Relaxed surfaces of CrB2 (P6/mmm)

Miller indices refer to the conventional cell with roughly a = 3.0 Å, c = 3.0 Å. A slab's termination, or an adsorbate's site, needn't be the most stable one. Unless it was free, the lattice is the bulk crystal's, which may come from another functional.

A (10-11) slab (24 B and 12 Cr atoms), relaxed in r2SCAN:
36
Lattice="4.2872 0 0 -2.2155 5.5385 0 0 0 24.8151" pbc="T T F"
B 1.077 1.136 7.191
B 2.113 3.906 7.191
Cr 3.119 1.951 7.542
Cr -0.133 4.72 7.542
B 1.027 2.733 7.602
B 2.063 5.503 7.602
B 3.313 0.31 9.078
B 0.062 3.079 9.078
Cr 1.168 1.102 9.49
Cr 2.204 3.871 9.49
B 3.31 1.887 9.76
B 0.059 4.656 9.76
B 2.291 2.264 11.094
B -0.961 5.033 11.094
Cr 3.404 0.289 11.419
Cr 0.152 3.058 11.419
B 1.254 1.064 11.751
B 2.29 3.833 11.751
B 0.214 1.443 13.064
B 1.249 4.212 13.064
Cr 2.351 2.217 13.396
Cr -0.9 4.987 13.396
B 3.464 0.243 13.721
B 0.213 3.012 13.721
B 2.445 0.619 15.055
B -0.807 3.389 15.055
Cr 0.299 1.404 15.325
Cr 1.335 4.174 15.325
B 2.442 2.197 15.737
B -0.81 4.966 15.737
B 1.476 2.542 17.213
B -1.775 5.312 17.213
Cr 2.636 0.555 17.273
Cr -0.616 3.325 17.273
B 0.39 1.37 17.624
B 1.426 4.139 17.624

A (11-22) slab (40 B and 20 Cr atoms, net moment 3.6 μB), relaxed in r2SCAN:
60
Lattice="4.2872 0 0 0 10.2146 0 0 0 24.9921" pbc="T T F"
B 1.13 1.747 7.216
B 1.13 3.36 7.216
Cr 3.198 2.554 7.259
B 0.024 0.795 8.027
B 0.024 4.312 8.027
Cr 2.1 0.065 8.287
Cr 2.1 5.042 8.287
B 0.067 5.947 8.264
B 0.067 9.375 8.264
B 3.273 6.803 9.181
Cr 1.087 7.661 9.214
B 3.273 8.519 9.181
B 3.333 1.691 9.281
B 3.333 3.416 9.281
Cr 1.148 2.554 9.406
B 2.267 5.963 10.323
B 2.267 9.359 10.323
Cr 0.127 0.016 10.403
B 2.279 0.853 10.362
B 2.279 4.254 10.362
Cr 0.127 5.091 10.403
B 1.221 6.807 11.381
Cr 3.369 7.661 11.392
B 1.221 8.515 11.381
B 1.272 1.7 11.465
Cr 3.411 2.554 11.457
B 1.272 3.408 11.465
Cr 2.359 0 12.496
B 0.222 0.851 12.513
B 0.222 4.256 12.513
Cr 2.359 5.107 12.496
B 0.21 5.958 12.479
B 0.21 9.364 12.479
B 3.447 6.807 13.527
Cr 1.308 7.661 13.535
B 3.447 8.515 13.527
B 3.498 1.699 13.611
Cr 1.35 2.554 13.6
B 3.498 3.408 13.611
Cr 0.304 5.124 14.589
B 2.44 5.96 14.63
B 2.44 9.362 14.63
Cr 0.304 10.198 14.589
B 2.452 0.855 14.669
B 2.452 4.252 14.669
Cr 3.571 7.661 15.586
B 1.386 6.798 15.711
B 1.386 8.524 15.711
B 1.446 1.696 15.811
Cr 3.631 2.554 15.778
B 1.446 3.411 15.811
B 0.364 0.84 16.728
B 0.364 4.267 16.728
Cr 2.618 5.173 16.705
Cr 2.618 10.149 16.705
B 0.408 5.902 16.965
B 0.408 9.42 16.965
Cr 1.521 7.661 17.733
B 3.589 6.855 17.776
B 3.589 8.467 17.776

A (11-22) slab (20 B and 10 Cr atoms), relaxed in r2SCAN:
30
Lattice="4.2872 0 0 0 5.1073 0 0 0 23.9209" pbc="T T F"
B 1.143 1.739 7.198
Cr 3.2 2.554 7.239
B 1.143 3.368 7.198
B 0.043 0.853 8.097
B 0.043 4.254 8.097
Cr 2.141 0 8.167
B 3.318 1.695 9.269
B 3.318 3.412 9.269
Cr 1.134 2.554 9.383
B 2.272 0.851 10.336
B 2.272 4.256 10.336
Cr 0.139 0 10.357
B 1.265 1.701 11.442
Cr 3.405 2.554 11.421
B 1.265 3.406 11.442
Cr 2.35 0 12.5
B 0.202 0.852 12.478
B 0.202 4.255 12.478
B 3.482 1.702 13.585
Cr 1.329 2.554 13.564
B 3.482 3.405 13.585
Cr 0.333 0 14.538
B 2.436 0.859 14.651
B 2.436 4.249 14.651
B 1.424 1.7 15.824
Cr 3.615 2.554 15.754
B 1.424 3.407 15.824
Cr 2.554 0 16.681
B 0.324 0.814 16.722
B 0.324 4.293 16.722

A (10-12) slab (20 B and 10 Cr atoms, net moment 2 μB), relaxed in r2SCAN with the first 12 atoms held:
30
Lattice="2.9802 0 0 0 5.9652 0 0 0 27.035" pbc="T T F"
Cr 1.49 5.371 11.098
B 1.49 1.661 11.537
B 0 0.929 11.979
Cr 0 3.185 12.418
B 0 5.44 12.856
B 1.49 4.708 13.298
Cr 1.49 0.998 13.737
B 1.49 3.254 14.176
B 0 2.521 14.618
Cr 0 4.777 15.056
B 0 1.067 15.495
B 1.49 0.335 15.937
Cr 0 0.104 7.209
B 0 2.397 7.664
B 1.49 1.642 7.84
Cr 1.49 3.758 8.521
B 1.49 0.085 8.841
B 0 5.313 9.329
Cr 0 1.571 9.813
B 0 3.854 10.217
B 1.49 3.112 10.657
Cr 1.49 2.583 16.365
B 1.49 4.843 16.803
B 0 4.076 17.25
Cr 0 0.438 17.664
B 0 2.636 18.243
B 1.49 1.908 18.707
Cr 1.49 4.202 18.896
B 1.49 0.348 19.467
B 0 5.57 19.682

A (10-12) slab (40 B and 20 Cr atoms, net moment 3.6 μB), relaxed in r2SCAN:
60
Lattice="2.9802 0 0 0 11.9303 0 0 0 27.4738" pbc="T T F"
Cr 0 0.073 7.239
B 0 2.362 7.685
B 1.49 1.619 7.848
B 0 8.405 7.765
B 1.49 7.636 7.987
Cr 1.49 3.739 8.526
Cr 1.49 9.741 8.565
B 1.49 6.062 8.749
B 1.49 0.087 8.863
B 0 5.318 9.205
B 0 11.291 9.356
Cr 0 1.581 9.823
Cr 0 7.518 9.802
B 0 3.88 10.195
B 0 9.824 10.241
B 1.49 3.13 10.665
B 1.49 9.071 10.665
Cr 1.49 5.371 11.09
Cr 1.49 11.346 11.123
B 1.49 1.671 11.535
B 1.49 7.614 11.523
B 0 0.935 11.983
B 0 6.887 11.975
Cr 0 3.192 12.421
Cr 0 9.148 12.428
B 0 5.436 12.844
B 0 11.406 12.858
B 1.49 4.709 13.292
B 1.49 10.669 13.301
Cr 1.49 0.998 13.737
Cr 1.49 6.963 13.737
B 1.49 3.258 14.173
B 1.49 9.218 14.182
B 0 2.521 14.616
B 0 8.49 14.63
Cr 0 4.779 15.046
Cr 0 10.735 15.053
B 0 1.061 15.491
B 0 7.04 15.498
B 1.49 0.326 15.939
B 1.49 6.313 15.951
Cr 1.49 2.581 16.35
Cr 1.49 8.556 16.384
B 1.49 4.856 16.809
B 1.49 10.797 16.809
B 0 4.103 17.233
B 0 10.046 17.278
Cr 0 0.416 17.651
Cr 0 6.409 17.672
B 0 2.636 18.117
B 0 8.609 18.269
B 1.49 1.909 18.611
B 1.49 7.865 18.725
Cr 1.49 4.186 18.908
Cr 1.49 10.188 18.948
B 1.49 6.291 19.487
B 1.49 0.377 19.626
B 0 5.522 19.709
B 0 11.565 19.788
Cr 0 1.923 20.235
